Relaxed structures from a DFT study of an O vacancy near the interface of monoclinic HfO2(001) on amorphous SiO2

They can include metastable forms and reference structures, such as a clean host or a free molecule. Learned potentials proposed many of the starting structures, and made any amorphous part.

A periodic cell (Hf100O355Si78, charge -1, net moment 1 μB), relaxed in HSE06:
533
Lattice="11.5873 11.5557 0 -11.3424 11.5557 0 0 0 26.6217" pbc="T T T"
O -0.957 1.834 0.123
O 0.534 4.086 0.062
O 2.879 8.645 0.095
O -3.523 8.839 0.106
O 7.945 8.84 0.112
O -8.006 11.329 0.101
O 3.457 11.327 0.095
O -0.838 13.392 0.113
O 0.655 15.642 0.06
O 3.004 20.206 0.096
O 1.175 6.741 0.21
O 1.3 18.301 0.212
O -5.182 15.709 0.309
O 6.289 15.711 0.316
O -1.827 5.302 0.526
O 0.591 9.314 0.512
O -8.559 13.861 0.511
O 2.906 13.857 0.517
O -1.698 16.859 0.533
O 0.717 20.874 0.519
O -3.883 11.822 0.617
O 7.584 11.819 0.628
Hf -5.771 11.412 0.683
Hf 5.694 11.412 0.69
O -6.014 7.025 0.765
O 5.451 7.023 0.774
Hf 3.542 6.785 0.968
Hf -1.464 9.019 0.978
Hf 3.665 18.345 0.964
Hf -1.339 20.578 0.985
Hf 0.793 2.237 1.238
Hf 0.911 13.794 1.23
Hf -3.7 4.49 1.26
Hf -3.583 16.049 1.252
Hf 9.25 12.35 1.421
Hf -2.216 12.35 1.411
Hf -6.613 14.751 1.391
Hf 4.856 14.754 1.4
Hf 0.132 5.592 1.593
Hf -9.051 10.103 1.564
Hf 2.411 10.104 1.557
Hf 0.258 17.15 1.593
Hf -4.643 7.997 1.681
Hf 6.826 7.995 1.685
O 3.623 4.902 1.767
O -10.126 11.885 1.804
O 1.323 11.876 1.782
O -3.025 14.249 1.814
O 8.445 14.246 1.825
O 3.745 16.462 1.763
O -5.606 9.739 1.89
O 5.86 9.737 1.891
O -0.832 7.357 2.008
O -0.707 18.916 2.011
O -1.334 10.695 2.4
O 10.135 10.696 2.407
O -5.869 13.009 2.357
O 5.598 13.008 2.366
O -3.717 6.172 2.467
O 1.036 15.338 2.547
O -3.593 17.727 2.466
O 0.912 3.782 2.553
O -8.176 8.365 2.569
O 3.291 8.364 2.57
O -2.845 8.671 2.719
O 8.622 8.674 2.724
O -0.515 13.306 2.743
O -0.631 1.747 2.758
O 1.69 6.275 2.817
O -7.603 10.965 2.796
O 3.862 10.968 2.784
O -5.037 15.578 2.825
O 6.432 15.576 2.832
O 1.812 17.836 2.821
O -1.132 5.12 3.235
O -7.811 14.4 3.223
O 3.672 14.414 3.23
O -1.005 16.682 3.237
O 1.252 9.742 3.27
O -3.196 12.118 3.281
O 8.273 12.119 3.291
O 1.374 21.296 3.275
O -5.573 7.586 3.493
O 5.897 7.589 3.499
Hf 2.625 4.619 3.704
Hf -1.967 6.973 3.718
Hf -11.116 11.561 3.676
Hf 0.342 11.562 3.66
Hf -4.193 13.852 3.69
Hf 7.277 13.853 3.701
Hf 2.748 16.179 3.701
Hf -1.839 18.534 3.72
Hf -6.621 9.354 3.756
Hf 4.844 9.357 3.752
Hf -7.369 12.613 4.043
Hf 4.098 12.614 4.037
Hf 1.775 7.937 4.136
Hf -2.795 10.304 4.102
Hf 8.676 10.308 4.113
Hf 1.897 19.496 4.143
Hf -0.596 3.356 4.175
Hf -5.143 5.694 4.184
Hf -0.478 14.914 4.165
Hf -5.02 17.248 4.181
O 2.064 12.349 4.413
O -2.599 3.039 4.517
O 4.328 5.391 4.479
O -4.803 10.033 4.46
O 6.664 10.043 4.458
O -9.392 12.302 4.468
O -2.481 14.597 4.507
O 4.449 16.947 4.479
O -0.232 7.563 4.566
O -0.106 19.127 4.571
O -0.915 10.561 5.044
O -5.48 12.879 5.025
O 5.99 12.879 5.038
O 1.317 3.639 5.113
O -3.241 5.936 5.12
O 10.559 10.561 5.055
O 1.435 15.2 5.104
O -3.118 17.494 5.118
O -7.819 8.259 5.153
O 3.649 8.259 5.157
O 4.388 10.73 5.347
O -0.182 13.029 5.339
O -0.289 1.472 5.362
O 2.074 6.082 5.41
O -2.503 8.391 5.37
O -7.072 10.724 5.363
O -4.73 15.338 5.381
O 6.737 15.338 5.39
O 2.194 17.639 5.412
O -2.381 19.949 5.373
O 1.369 8.978 5.916
O -3.178 11.304 5.918
O 8.297 11.305 5.931
O -7.741 13.621 5.894
O 3.723 13.606 5.902
O 1.496 20.553 5.939
O -0.96 4.392 5.962
O -5.504 6.596 6.047
O 5.962 6.592 6.05
O -0.84 15.939 5.96
Hf 1.612 1.735 6.326
Hf -0.607 8.626 6.347
Hf -5.171 10.959 6.308
Hf 6.296 10.971 6.299
Hf 1.721 13.299 6.291
Hf -2.974 4.055 6.358
Hf 3.935 6.36 6.378
Hf -2.857 15.608 6.35
Hf 4.054 17.916 6.378
Hf -0.485 20.188 6.358
Hf 3.114 9.662 6.746
Hf -1.436 11.979 6.718
Hf 10.056 11.966 6.745
Hf -6.02 14.309 6.718
Hf 5.445 14.313 6.725
Hf 0.78 5.07 6.798
Hf -3.761 7.351 6.799
Hf -8.342 9.662 6.761
Hf 0.901 16.626 6.796
Hf -3.636 18.907 6.793
O 2.144 11.453 7.044
O 4.369 4.535 7.139
O -4.743 9.125 7.107
O 6.719 9.127 7.091
O -2.374 13.791 7.135
O 9.115 13.797 7.144
O 4.493 16.093 7.142
O -0.142 6.861 7.235
O -9.214 11.494 7.169
O -0.02 18.415 7.236
O -0.584 10.283 7.639
O -5.139 12.608 7.637
O 1.662 3.362 7.723
O -7.465 7.965 7.737
O 6.336 12.611 7.658
O 1.775 14.911 7.714
O -0.467 21.82 7.657
O -2.883 5.654 7.771
O 4.005 7.964 7.759
O -2.77 17.205 7.767
O -6.672 10.507 7.949
O 4.793 10.524 7.928
O 0.228 12.845 7.949
O 0.137 1.268 7.975
O 2.456 5.922 8.031
O -2.108 8.191 8.03
O -4.324 15.177 7.985
O 7.15 15.18 7.993
O 2.577 17.476 8.036
O -1.989 19.74 8.029
O 2.01 9.306 8.497
O -2.532 11.629 8.51
O 8.949 11.641 8.519
O -7.078 13.977 8.531
O 4.403 13.988 8.538
O -0.291 4.706 8.624
O -0.187 16.261 8.614
O 2.198 20.894 8.557
O -4.793 7.028 8.666
O 6.676 7.041 8.672
Hf 5.681 8.814 8.935
Hf 1.088 11.114 8.877
Hf -3.453 13.419 8.904
Hf 8.049 13.432 8.906
Hf 3.328 4.212 8.975
Hf -5.814 8.791 8.955
Hf -10.235 11.148 9.001
Hf 3.448 15.768 8.98
Hf -1.225 6.508 9.069
Hf -1.112 18.065 9.067
Hf 9.405 9.838 9.347
Hf -6.697 12.138 9.289
Hf 4.83 12.157 9.289
Hf 0.194 2.88 9.385
Hf -4.363 5.208 9.444
Hf 2.495 7.561 9.448
Hf -2.109 9.829 9.368
Hf 0.278 14.451 9.381
Hf -4.236 16.761 9.431
Hf 2.615 19.111 9.473
O -4.097 9.513 9.748
O 7.402 9.546 9.713
O 2.832 11.809 9.672
O -6.244 16.472 9.83
O -1.806 2.428 9.873
O 0.537 7.107 9.917
O -1.709 13.985 9.866
O 5.222 16.441 9.86
O 0.644 18.655 9.915
O -0.219 10.135 10.191
O -4.806 12.404 10.222
O 6.716 12.406 10.249
O -0.075 21.708 10.2
O 2.045 3.187 10.333
O -7.036 7.674 10.311
O 2.145 14.731 10.307
O -2.492 5.371 10.396
O 4.428 7.758 10.376
O -2.375 16.931 10.395
O -6.375 10.221 10.529
O 5.15 10.24 10.505
O 0.589 12.546 10.545
O -4.01 14.847 10.516
O 7.476 14.846 10.529
O 0.502 1.013 10.559
O 2.837 5.619 10.619
O 2.943 17.152 10.622
O -1.759 7.902 10.718
O -1.652 19.469 10.717
O -7.068 13.139 11.038
O 2.111 8.852 11.092
O -2.506 10.944 11.124
O 8.982 10.953 11.126
O 4.447 13.174 11.071
O 2.195 20.374 11.134
O -0.199 3.872 11.255
O -0.088 15.427 11.253
O -4.743 6.135 11.496
Hf 2.443 12.774 11.527
O -4.62 17.686 11.493
Hf -2.227 3.619 11.58
Hf 4.715 5.94 11.604
Hf -4.426 10.425 11.635
Hf 7.075 10.461 11.59
Hf -9.006 12.751 11.57
Hf -2.137 15.168 11.585
Hf 4.827 17.549 11.588
Hf 0.116 8.257 11.702
Hf 0.228 19.785 11.708
Hf -0.725 11.536 11.818
Hf 10.78 11.505 11.818
Hf -5.243 13.745 11.783
Hf 6.263 13.763 11.793
Hf 3.853 9.484 11.884
Hf -7.76 9.758 11.923
Hf 1.565 4.601 12.027
Hf 1.677 16.156 12.041
Hf -3.04 7.016 12.388
O -3.85 8.76 12.403
O 7.531 8.76 12.361
O 3.027 11.154 12.356
O -6.343 15.464 12.404
Hf -2.933 18.584 12.376
O 5.151 15.406 12.484
O 1.469 6.894 12.565
O 1.556 18.391 12.562
O -0.449 9.843 12.7
O -0.348 21.366 12.712
O -4.133 12.228 12.786
O -1.717 13.206 12.78
O 9.786 13.182 12.803
O 2.678 14.461 12.848
O 2.541 2.944 12.866
O -7.531 7.841 12.893
O -8.067 11.486 12.932
O 7.338 12.223 12.869
O 4.01 7.739 12.989
O -3.745 14.619 13.015
O 7.765 14.615 13.033
O -2.096 4.933 13.082
O -5.963 10.441 13.075
O 5.461 10.507 13.075
O -10.605 12.143 13.119
O 0.802 12.205 13.147
O -2.006 16.481 13.091
O 3.304 5.421 13.242
O -0.975 7.07 13.178
O 3.464 17.017 13.23
O -0.873 18.602 13.167
Si -7.33 14.746 13.514
Si 4.142 14.661 13.53
Si 2.854 18.498 13.524
Si 2.726 6.903 13.573
Si -3.125 13.238 13.606
O 4.907 13.15 13.609
Si 8.391 13.245 13.634
O -6.521 13.284 13.568
O 0.491 4.795 13.657
O 0.585 16.308 13.659
Si -0.868 5.58 13.935
Si -0.765 17.117 13.934
Si -6.608 11.585 14.082
Si 5.155 11.598 14.228
O 1.754 21.341 14.234
O 1.598 9.81 14.258
O -3.395 6.891 14.368
O -3.289 18.492 14.356
Si -10.586 11.255 14.46
Si 0.814 11.266 14.452
O 4.036 15.109 15.034
O -7.402 15.208 15.017
O 2.441 18.944 15.03
O 2.313 7.399 15.058
O -0.684 10.994 15.059
O 3.928 11.041 15.078
O 10.84 11.006 15.069
O -7.465 10.816 15.248
O -5.384 11.894 15.195
O -3.192 13.171 15.218
O 8.327 13.22 15.259
O 6.266 11.787 15.374
O -1.062 5.361 15.532
Si 1.608 8.784 15.524
O 8.935 9.129 15.541
O -0.943 16.933 15.537
Si 1.708 20.305 15.504
O -2.509 9.075 15.566
O -9.75 11.933 15.683
O 1.629 11.947 15.701
Si -3.253 7.631 15.77
Si -3.134 19.229 15.759
O 0.142 20.124 15.835
O 0.063 8.616 15.939
Si -1.118 9.742 16.002
Si -0.985 21.294 15.971
Si -4.565 12.895 16.106
Si 7.016 12.927 16.216
Si 2.887 11.108 16.291
O -4.711 7.826 16.415
O 6.756 7.864 16.42
Si -8.571 11.025 16.361
O -5.348 14.304 16.413
O 6.118 14.274 16.422
Si -6.738 15.131 16.468
Si 4.73 15.123 16.475
O -9.157 9.539 16.726
O 2.441 9.583 16.671
O 4.909 16.685 16.817
O 4.775 5.124 16.878
O -2.456 6.855 16.982
O -2.323 18.461 16.965
Si -1.228 5.817 17.067
Si -1.104 17.411 17.067
O -7.85 14.432 17.401
O -1.216 10.28 17.504
O 3.637 14.49 17.47
O -1.061 21.793 17.491
O 0.129 6.535 17.573
O -6.919 7.679 17.648
O 3.507 11.85 17.571
O -4.223 12.267 17.564
O 0.251 18.134 17.579
O 4.56 7.696 17.667
O -8.022 11.785 17.665
O 7.332 12.321 17.681
Si -5.411 8.285 17.774
Si 6.064 8.313 17.788
O -5.203 9.865 17.879
O 6.283 9.901 17.88
Si 4.296 17.682 17.937
Si 4.178 6.144 17.978
O 2.714 17.522 18.102
O -1.467 4.647 18.208
O 2.597 5.995 18.151
O -1.346 16.245 18.212
Si -8.308 13.226 18.349
Si 3.185 13.232 18.354
Si -4.479 11.084 18.648
O 1.463 1.754 18.685
Si 7.032 11.075 18.7
O 1.614 13.268 18.691
Si 1.167 6.35 18.785
Si 1.308 17.914 18.77
Si 10.074 10.55 19.044
Si -1.432 10.589 19.055
O -4.837 7.662 19.172
O 6.64 7.702 19.191
O 4.921 5.706 19.341
O -3.033 10.719 19.312
O 8.475 10.659 19.327
O 5.036 17.219 19.295
O -0.623 11.933 19.419
O 10.857 11.911 19.399
O 1.262 7.703 19.641
O 1.457 19.252 19.644
Si -0.783 4.356 19.679
O 0.628 5.15 19.723
O -7.401 13.333 19.668
O 4.099 13.283 19.668
Si -0.652 15.932 19.674
O 0.759 16.726 19.715
Si 0.356 1.461 19.829
O -5.535 11.44 19.817
Si 0.488 13.02 19.831
O -0.766 9.404 19.948
O 5.976 11.407 19.874
O -0.591 20.929 19.932
O -0.499 2.809 20.002
O -0.344 14.386 19.976
Si -5.357 6.422 20.06
Si 6.128 6.461 20.087
O -4.125 5.43 20.32
O -3.979 17.025 20.331
O -9.641 10.109 20.448
O 1.786 10.11 20.444
Si 0.68 8.917 20.502
Si 0.855 20.46 20.5
Si -6.545 12.379 20.641
Si 4.934 12.343 20.67
O -1.702 4.86 20.914
O -1.566 16.415 20.921
O -10.184 12.539 21.175
O 1.286 12.545 21.183
Si -3.165 5.005 21.545
O -6.004 6.833 21.497
O 5.491 6.864 21.531
O 3.784 11.533 21.515
O -7.675 11.569 21.515
O -5.537 13.304 21.486
O 5.918 13.278 21.527
Si -9.273 11.237 21.563
Si 2.179 11.227 21.562
Si -3.028 16.571 21.553
O -6.121 15.783 22
O 5.337 15.762 22.007
O 0.525 8.479 22.058
O 7.856 15.14 22.145
O -3.606 15.151 22.141
O 0.681 20.031 22.057
Si -5.112 14.57 22.364
Si 6.353 14.558 22.381
Si 5.039 5.727 22.592
Si 5.15 17.268 22.581
O -3.19 6.186 22.677
O -3.051 17.741 22.697
O -9.741 10.612 23.006
O 1.713 10.603 23.006
O 3.545 5.853 23.125
O 3.659 17.394 23.121
Si 0.744 9.333 23.41
Si 0.879 20.895 23.407
O -5.469 5.849 23.867
O -5.296 14.025 23.887
O 6.18 14.032 23.911
O -5.338 17.397 23.883
O -0.556 21.379 23.947
Si -4.071 6.612 23.985
O -0.684 9.819 23.96
Si -3.943 18.166 23.999
O -4.34 8.176 24.248
O 7.125 8.173 24.258
O -1.208 12.259 24.341
O 10.257 12.259 24.347
O -0.217 2.978 24.433
O 1.709 4.679 24.365
O -0.104 14.539 24.427
O 1.831 16.228 24.367
O -3.18 10.415 24.497
O 8.29 10.41 24.499
Si 3.217 5.178 24.57
O 1.34 8.414 24.597
O -7.817 12.986 24.59
O 3.655 12.99 24.595
Si 3.337 16.732 24.572
O 1.465 19.979 24.602
O -0.751 5.494 24.764
Si -1.656 10.769 24.808
Si 9.815 10.765 24.807
O -0.628 17.056 24.766
Si -6.54 13.985 24.895
Si 4.929 13.99 24.91
O -7.203 15.444 24.922
O 4.263 15.448 24.936
Si 0.337 4.356 25.076
Si 0.456 15.912 25.074
Si -0.363 1.607 25.225
Si -0.243 13.167 25.217
O -3.31 6.032 25.294
Si -4.186 9.416 25.296
Si 7.283 9.417 25.301
O -3.187 17.589 25.313
O 3.446 6.208 25.73
O -5.515 10.201 25.716
O 5.955 10.205 25.72
O -10.208 12.619 25.686
O 1.258 12.63 25.677
O 3.564 17.772 25.724
Si -1.776 6.213 25.778
Si -1.648 17.773 25.786
O -1.319 7.718 26.012
Si -8.573 12.651 25.987
Si 2.892 12.653 25.988
O -1.192 19.279 26.015
Si 1.382 8.22 26.196
Si 1.506 19.782 26.199
O -1.492 10.764 26.424
O 9.979 10.76 26.423
O -6.132 13.388 26.364
O 5.334 13.389 26.378
